Relaxed structures: Pm-3m VRh3(100) on Pnma TiSi(001)

5 cells of VRh3(100) on 3 of TiSi(001), with [010] along [010]; the film is strained by +3.5% and −3.8% in the plane and +0.7% along its normal. The learned potential PET-MAD placed the film on the substrate, for up to three pairs of terminations. DFT then relaxed up to 6 Å on each side of the interface, with the rest of the substrate held and the rest of the film rigid, and the same atoms of each slab alone.

The interface (60 Rh, 30 Si, 30 Ti and 20 V atoms), relaxed in r2SCAN+rVV10:
140
Lattice="3.6269 0 0 0 19.4995 0 0 0 40.32" pbc="T T F"
Si 2.719 0.216 7.179
Si 2.719 6.716 7.179
Si 2.719 13.215 7.179
Ti 0.904 1.908 7.277
Ti 0.904 8.408 7.277
Ti 0.904 14.907 7.277
Si 2.718 3.554 8.104
Si 2.718 10.054 8.104
Si 2.718 16.554 8.104
Ti 0.905 5.382 8.339
Ti 0.905 11.882 8.339
Ti 0.905 18.382 8.339
Ti 2.719 1.163 9.627
Ti 2.719 7.663 9.627
Ti 2.719 14.163 9.627
Si 0.906 2.981 9.662
Si 0.906 9.481 9.662
Si 0.906 15.981 9.662
Si 0.906 6.213 10.738
Si 0.906 12.713 10.738
Si 0.906 19.213 10.738
Ti 2.72 4.403 10.786
Ti 2.72 10.903 10.786
Ti 2.72 17.403 10.786
Ti 0.907 2.107 12.074
Ti 0.907 8.607 12.074
Ti 0.907 15.107 12.074
Si 2.72 0.286 12.157
Si 2.72 6.786 12.157
Si 2.72 13.286 12.157
Si 2.72 3.536 13.207
Si 2.72 10.036 13.207
Ti 0.907 11.808 13.202
Si 2.72 16.536 13.207
Ti 0.907 5.362 13.341
Ti 0.907 18.395 13.358
Ti 2.72 14.201 14.413
Si 0.907 16.01 14.524
Ti 2.72 7.64 14.632
Ti 2.72 1.054 14.686
Si 0.907 2.905 14.71
Si 0.907 9.472 14.727
Si 0.907 12.744 15.495
Ti 2.72 4.35 15.845
Si 0.907 6.255 15.809
Ti 2.72 10.957 15.791
Ti 2.72 17.285 15.822
Si 0.907 19.127 15.949
Ti 0.907 15.073 16.727
Si 2.721 13.419 16.776
Ti 0.907 1.982 17.215
Ti 0.907 8.87 17.334
Si 2.72 19.375 17.736
Ti 0.907 5.213 18.084
Ti 0.907 12.538 18.182
Ti 0.907 17.363 18.153
Si 2.721 3.384 18.333
Si 2.721 7.25 18.316
Si 2.721 10.665 18.371
Si 2.721 15.191 18.479
Rh 2.721 1.325 19.609
Rh 0.907 14.952 19.813
Rh 0.907 3.264 19.889
Rh 0.907 7.138 19.879
Rh 0.908 18.92 19.857
Rh 2.721 5.222 19.988
Rh 2.721 9.03 20.022
Rh 0.907 10.949 20.005
Rh 2.721 12.945 20.05
Rh 2.721 16.969 20.117
V 0.907 1.334 21.767
Rh 2.721 3.236 21.79
V 0.907 5.185 21.843
V 0.907 12.965 21.849
Rh 2.721 14.934 21.813
V 0.907 16.965 21.846
Rh 2.721 19.037 21.76
Rh 2.721 7.11 21.85
V 0.907 9.048 21.855
Rh 2.721 11.005 21.877
Rh 2.721 1.32 23.735
Rh 0.907 3.244 23.704
Rh 2.721 5.18 23.727
Rh 0.907 7.133 23.726
Rh 0.907 11.044 23.745
Rh 2.721 12.999 23.725
Rh 0.907 14.959 23.721
Rh 2.721 16.919 23.698
Rh 0.907 18.869 23.689
Rh 2.721 9.086 23.759
V 0.907 1.301 25.603
Rh 2.721 3.251 25.603
V 0.907 5.2 25.603
Rh 2.721 7.15 25.603
V 0.907 9.1 25.603
Rh 2.721 11.05 25.603
V 0.907 13 25.603
Rh 2.721 14.95 25.603
V 0.907 16.9 25.603
Rh 2.721 18.85 25.603
Rh 2.721 1.301 27.5
Rh 0.907 3.251 27.5
Rh 2.721 5.2 27.5
Rh 0.907 7.15 27.5
Rh 2.721 9.1 27.5
Rh 0.907 11.05 27.5
Rh 2.721 13 27.5
Rh 0.907 14.95 27.5
Rh 2.721 16.9 27.5
Rh 0.907 18.85 27.5
V 0.908 1.3 29.313
V 0.908 5.2 29.313
V 0.908 9.1 29.313
V 0.908 13 29.313
V 0.908 16.899 29.313
Rh 2.719 3.25 29.394
Rh 2.719 7.15 29.394
Rh 2.719 11.05 29.394
Rh 2.719 14.95 29.394
Rh 2.719 18.849 29.394
Rh 2.719 1.299 31.28
Rh 0.906 3.248 31.319
Rh 2.719 5.199 31.28
Rh 0.906 7.148 31.319
Rh 2.719 9.099 31.28
Rh 0.906 11.048 31.319
Rh 2.719 12.999 31.28
Rh 0.906 14.948 31.319
Rh 2.719 16.899 31.28
Rh 0.906 18.848 31.319
V 0.915 1.3 32.996
V 0.915 5.2 32.996
V 0.915 9.1 32.996
V 0.915 13 32.996
V 0.915 16.9 32.996
Rh 2.716 3.248 33.208
Rh 2.716 7.148 33.208
Rh 2.716 11.048 33.208
Rh 2.716 14.948 33.208
Rh 2.716 18.848 33.208

The strained slab of Pm-3m VRh3(100) alone (60 Rh and 20 V atoms), relaxed in r2SCAN+rVV10:
80
Lattice="3.6269 0 0 0 19.4995 0 0 0 26.88" pbc="T T F"
Rh 0.909 3.258 6.849
Rh 0.909 7.158 6.849
Rh 0.909 11.058 6.849
Rh 0.909 14.958 6.849
Rh 0.909 18.858 6.849
Rh 2.722 1.308 6.894
Rh 2.722 5.209 6.894
Rh 2.722 9.108 6.894
Rh 2.722 13.008 6.894
Rh 2.722 16.908 6.894
V 0.909 1.308 8.531
V 0.909 5.208 8.531
V 0.909 9.108 8.531
V 0.909 13.008 8.531
V 0.909 16.908 8.531
Rh 2.722 3.259 8.681
Rh 2.722 7.159 8.681
Rh 2.722 11.059 8.681
Rh 2.722 14.959 8.681
Rh 2.722 18.858 8.682
Rh 2.722 1.309 10.569
Rh 0.909 3.259 10.555
Rh 2.722 5.209 10.569
Rh 0.909 7.159 10.555
Rh 2.722 9.109 10.569
Rh 0.909 11.059 10.555
Rh 2.722 13.009 10.569
Rh 0.909 14.959 10.555
Rh 2.722 16.908 10.569
Rh 0.909 18.858 10.555
V 0.909 1.309 12.421
Rh 2.722 3.259 12.421
V 0.909 5.209 12.421
Rh 2.722 7.159 12.421
V 0.909 9.108 12.421
Rh 2.722 11.059 12.421
V 0.909 13.008 12.421
Rh 2.722 14.958 12.421
V 0.909 16.908 12.421
Rh 2.722 18.858 12.421
Rh 2.722 1.309 14.318
Rh 0.909 3.259 14.318
Rh 2.722 5.209 14.318
Rh 0.909 7.159 14.318
Rh 2.722 9.108 14.318
Rh 0.909 11.059 14.318
Rh 2.722 13.008 14.318
Rh 0.909 14.958 14.318
Rh 2.722 16.908 14.318
Rh 0.909 18.858 14.318
V 0.91 1.308 16.131
V 0.91 5.208 16.131
V 0.91 9.108 16.131
V 0.91 13.008 16.131
V 0.91 16.908 16.131
Rh 2.72 3.258 16.212
Rh 2.72 7.158 16.212
Rh 2.72 11.058 16.212
Rh 2.72 14.958 16.212
Rh 2.72 18.858 16.212
Rh 2.72 1.308 18.098
Rh 0.907 3.256 18.136
Rh 2.72 5.207 18.098
Rh 0.907 7.156 18.136
Rh 2.72 9.107 18.098
Rh 0.907 11.056 18.136
Rh 2.72 13.007 18.098
Rh 0.907 14.956 18.136
Rh 2.72 16.907 18.098
Rh 0.907 18.856 18.136
V 0.916 1.309 19.814
V 0.916 5.209 19.814
V 0.916 9.108 19.814
V 0.916 13.008 19.814
V 0.916 16.908 19.814
Rh 2.717 3.257 20.025
Rh 2.717 7.157 20.025
Rh 2.717 11.056 20.025
Rh 2.717 14.956 20.025
Rh 2.717 18.856 20.025

The interface (60 Rh, 30 Si, 30 Ti and 20 V atoms), relaxed in r2SCAN+rVV10:
140
Lattice="3.6269 0 0 0 19.4995 0 0 0 40.32" pbc="T T F"
Si 2.719 0.216 7.256
Si 2.719 6.716 7.256
Si 2.719 13.215 7.256
Ti 0.904 1.908 7.354
Ti 0.904 8.408 7.354
Ti 0.904 14.907 7.354
Si 2.718 3.554 8.181
Si 2.718 10.054 8.181
Si 2.718 16.554 8.181
Ti 0.905 5.382 8.416
Ti 0.905 11.882 8.416
Ti 0.905 18.382 8.416
Ti 2.719 1.163 9.704
Si 0.906 2.981 9.739
Ti 2.719 7.663 9.704
Si 0.906 9.481 9.739
Ti 2.719 14.163 9.704
Si 0.906 15.981 9.739
Si 0.906 6.213 10.815
Si 0.906 12.713 10.815
Si 0.906 19.213 10.815
Ti 2.72 4.403 10.864
Ti 2.72 10.903 10.864
Ti 2.72 17.403 10.864
Si 2.72 0.286 12.234
Ti 0.907 2.107 12.152
Si 2.72 6.786 12.234
Ti 0.907 8.607 12.152
Si 2.72 13.286 12.234
Ti 0.907 15.107 12.152
Si 2.72 3.536 13.284
Si 2.72 10.036 13.284
Si 2.72 16.536 13.284
Ti 0.907 18.308 13.284
Ti 0.907 5.389 13.415
Ti 0.907 11.856 13.409
Ti 2.721 1.204 14.521
Si 0.907 3.017 14.605
Ti 2.721 7.558 14.726
Ti 2.72 14.14 14.668
Si 0.907 9.394 14.813
Si 0.907 15.952 14.807
Si 0.907 19.244 15.589
Ti 2.721 17.446 15.83
Ti 2.721 4.29 15.91
Ti 2.721 10.875 15.89
Si 0.907 12.787 15.873
Si 0.907 6.135 15.974
Ti 0.908 2.034 16.779
Si 2.721 0.425 17.05
Ti 0.908 8.386 17.392
Ti 0.908 15.291 17.439
Si 2.722 6.387 17.861
Ti 0.908 11.718 18.1
Ti 0.908 18.706 18.076
Ti 0.908 4.425 18.163
Si 2.722 9.933 18.326
Si 2.722 13.633 18.322
Si 2.722 16.972 18.336
Si 2.722 2.589 18.392
Rh 0.908 1.959 19.783
Rh 0.908 6.213 19.752
V 2.722 7.942 19.996
Rh 0.908 9.815 19.955
Rh 0.909 13.694 19.997
Rh 0.908 17.307 20.011
V 2.722 19.494 20.095
V 2.722 11.778 20.195
V 2.722 15.471 20.232
V 2.722 4.069 20.327
Rh 0.908 0 21.801
Rh 2.722 1.966 21.807
Rh 2.722 5.978 21.785
Rh 0.908 3.955 21.919
Rh 0.908 7.877 21.92
Rh 2.722 9.789 21.872
Rh 0.908 11.718 21.946
Rh 2.722 13.64 21.945
Rh 2.722 17.548 21.875
Rh 0.908 15.57 22.019
V 2.722 0.021 23.826
Rh 0.908 1.959 23.757
Rh 0.908 5.902 23.771
Rh 0.908 9.774 23.806
Rh 0.908 13.639 23.839
Rh 0.908 17.602 23.8
V 2.722 3.933 23.863
V 2.722 7.85 23.851
V 2.722 11.708 23.88
V 2.722 15.625 23.891
Rh 0.908 0.026 25.691
Rh 2.722 1.976 25.691
Rh 0.908 3.926 25.691
Rh 2.722 5.876 25.691
Rh 0.908 7.826 25.691
Rh 2.722 9.776 25.691
Rh 0.908 11.726 25.691
Rh 2.722 13.676 25.691
Rh 0.908 15.626 25.691
Rh 2.722 17.576 25.691
V 2.722 0.026 27.588
Rh 0.908 1.976 27.588
V 2.722 3.926 27.588
Rh 0.908 5.876 27.588
V 2.722 7.826 27.588
Rh 0.908 9.776 27.588
V 2.722 11.726 27.588
Rh 0.908 13.676 27.588
V 2.722 15.626 27.588
Rh 0.908 17.576 27.588
Rh 0.906 0.026 29.431
Rh 0.906 3.926 29.431
Rh 0.906 7.826 29.431
Rh 0.906 11.726 29.431
Rh 0.906 15.626 29.431
Rh 2.721 1.976 29.452
Rh 2.721 5.876 29.452
Rh 2.721 9.775 29.452
Rh 2.721 13.675 29.452
Rh 2.721 17.575 29.452
Rh 0.906 1.976 31.337
Rh 0.906 5.876 31.337
Rh 0.906 9.776 31.337
Rh 0.906 13.676 31.337
Rh 0.906 17.576 31.337
V 2.724 0.03 31.419
V 2.724 3.93 31.419
V 2.724 7.83 31.419
V 2.724 11.729 31.419
V 2.724 15.629 31.419
Rh 0.91 0.026 33.091
Rh 0.91 3.926 33.091
Rh 0.91 7.826 33.091
Rh 0.91 11.726 33.091
Rh 0.91 15.626 33.091
Rh 2.722 1.978 33.155
Rh 2.722 5.877 33.155
Rh 2.722 9.777 33.155
Rh 2.722 13.677 33.155
Rh 2.722 17.577 33.155

The strained slab of Pm-3m VRh3(100) alone (60 Rh and 20 V atoms), relaxed in r2SCAN+rVV10:
80
Lattice="3.6269 0 0 0 19.4995 0 0 0 26.88" pbc="T T F"
Rh 0.91 2.135 6.839
Rh 0.91 6.036 6.839
Rh 0.91 9.934 6.839
Rh 0.911 13.835 6.839
Rh 0.91 17.736 6.838
V 2.724 3.78 7.086
V 2.725 7.681 7.086
V 2.724 11.58 7.086
V 2.724 15.479 7.086
V 2.724 19.38 7.086
Rh 0.911 0.021 8.787
Rh 2.724 1.948 8.753
Rh 0.911 3.921 8.787
Rh 2.724 5.848 8.752
Rh 0.911 7.821 8.787
Rh 2.724 9.748 8.753
Rh 0.911 11.72 8.786
Rh 2.724 13.648 8.752
Rh 0.911 15.621 8.787
Rh 2.724 17.548 8.752
Rh 0.911 1.937 10.68
V 2.724 3.875 10.74
Rh 0.911 5.837 10.68
V 2.724 7.775 10.74
Rh 0.911 9.737 10.68
V 2.724 11.675 10.74
Rh 0.911 13.636 10.68
V 2.724 15.575 10.74
Rh 0.911 17.536 10.68
V 2.724 19.475 10.74
Rh 2.724 1.944 12.568
Rh 0.911 3.894 12.568
Rh 2.724 5.843 12.568
Rh 0.911 7.793 12.568
Rh 2.724 9.743 12.568
Rh 0.911 11.693 12.568
Rh 2.724 13.643 12.568
Rh 0.911 15.593 12.568
Rh 2.724 17.543 12.568
Rh 0.911 19.493 12.568
Rh 0.911 1.944 14.465
V 2.724 3.894 14.465
Rh 0.911 5.843 14.465
V 2.724 7.793 14.465
Rh 0.911 9.743 14.465
V 2.724 11.693 14.465
Rh 0.911 13.643 14.465
V 2.724 15.593 14.465
Rh 0.911 17.543 14.465
V 2.724 19.493 14.465
Rh 2.723 1.943 16.329
Rh 0.908 3.894 16.308
Rh 2.723 5.843 16.329
Rh 0.908 7.793 16.308
Rh 2.723 9.743 16.329
Rh 0.908 11.693 16.308
Rh 2.723 13.643 16.329
Rh 0.908 15.593 16.308
Rh 2.723 17.543 16.329
Rh 0.908 19.493 16.308
Rh 0.908 1.944 18.214
Rh 0.908 5.843 18.214
Rh 0.908 9.743 18.214
Rh 0.908 13.643 18.214
Rh 0.908 17.543 18.214
V 2.726 3.897 18.296
V 2.726 7.797 18.296
V 2.726 11.697 18.296
V 2.726 15.597 18.296
V 2.726 19.497 18.296
Rh 2.724 1.945 20.032
Rh 0.912 3.894 19.968
Rh 2.724 5.845 20.032
Rh 0.912 7.794 19.968
Rh 2.724 9.745 20.032
Rh 0.912 11.694 19.968
Rh 2.724 13.645 20.032
Rh 0.912 15.594 19.968
Rh 2.724 17.545 20.032
Rh 0.912 19.493 19.968
